Relaxed surfaces of FeIrSi (Pnma)

Miller indices refer to the conventional cell with roughly a = 6.1 Å, b = 3.8 Å, c = 7.1 Å. A slab's termination, or an adsorbate's site, needn't be the most stable one. Unless it was free, the lattice is the bulk crystal's, which may come from another functional.

A (210) slab (24 Fe, 24 Ir and 24 Si atoms, net moment 74.9 μB), relaxed in r2SCAN:
72
Lattice="7.0925 0 0 0 9.6688 0 0 0 27.6673" pbc="T T F"
Si 6.244 2.241 7.267
Si 4.395 7.076 7.267
Fe 4.785 4.513 7.601
Fe 5.853 9.347 7.601
Ir 4.07 1.757 7.8
Ir 6.569 6.592 7.8
Ir 0.399 4.054 7.981
Ir 3.147 8.889 7.981
Fe 1.245 1.305 8.384
Si 2.636 3.556 8.395
Fe 2.302 6.139 8.384
Si 0.911 8.391 8.395
Si 4.377 0.291 9.648
Si 6.262 5.126 9.648
Fe 5.879 2.526 9.805
Fe 4.76 7.36 9.805
Ir 4.017 4.689 10.097
Ir 6.622 9.523 10.097
Ir 3.017 2.082 10.356
Ir 0.529 6.916 10.356
Fe 1.199 4.202 10.722
Fe 2.347 9.036 10.722
Si 0.859 1.599 10.962
Si 2.687 6.434 10.962
Si 4.421 3.162 11.927
Si 6.218 7.997 11.927
Fe 4.659 0.585 12.172
Fe 5.98 5.419 12.172
Ir 6.605 2.716 12.512
Ir 4.034 7.551 12.512
Ir 0.457 0.057 12.776
Ir 3.089 4.891 12.776
Fe 2.418 2.169 13.098
Fe 1.128 7.003 13.098
Si 0.913 4.41 13.339
Si 2.634 9.245 13.339
Si 6.18 1.173 14.328
Si 4.459 6.007 14.328
Fe 4.674 3.414 14.569
Fe 5.964 8.249 14.569
Ir 4.003 0.692 14.891
Ir 6.635 5.527 14.891
Ir 0.487 2.867 15.155
Ir 3.059 7.701 15.155
Fe 1.113 0.164 15.495
Fe 2.434 4.998 15.495
Si 2.671 2.421 15.74
Si 0.875 7.255 15.74
Si 6.234 3.984 16.705
Si 4.405 8.818 16.705
Fe 5.893 1.381 16.945
Fe 4.746 6.216 16.945
Ir 4.076 3.501 17.311
Ir 6.563 8.336 17.311
Ir 3.076 0.894 17.57
Ir 0.471 5.729 17.57
Fe 1.214 3.057 17.862
Fe 2.332 7.892 17.862
Si 0.831 0.457 18.019
Si 2.715 5.292 18.019
Si 4.457 2.027 19.272
Fe 5.848 4.278 19.284
Si 6.182 6.861 19.272
Fe 4.791 9.113 19.284
Ir 6.693 1.529 19.687
Ir 3.946 6.363 19.687
Ir 3.023 3.826 19.867
Ir 0.523 8.66 19.867
Fe 2.307 1.071 20.067
Fe 1.239 5.905 20.067
Si 0.849 3.342 20.4
Si 2.698 8.176 20.4
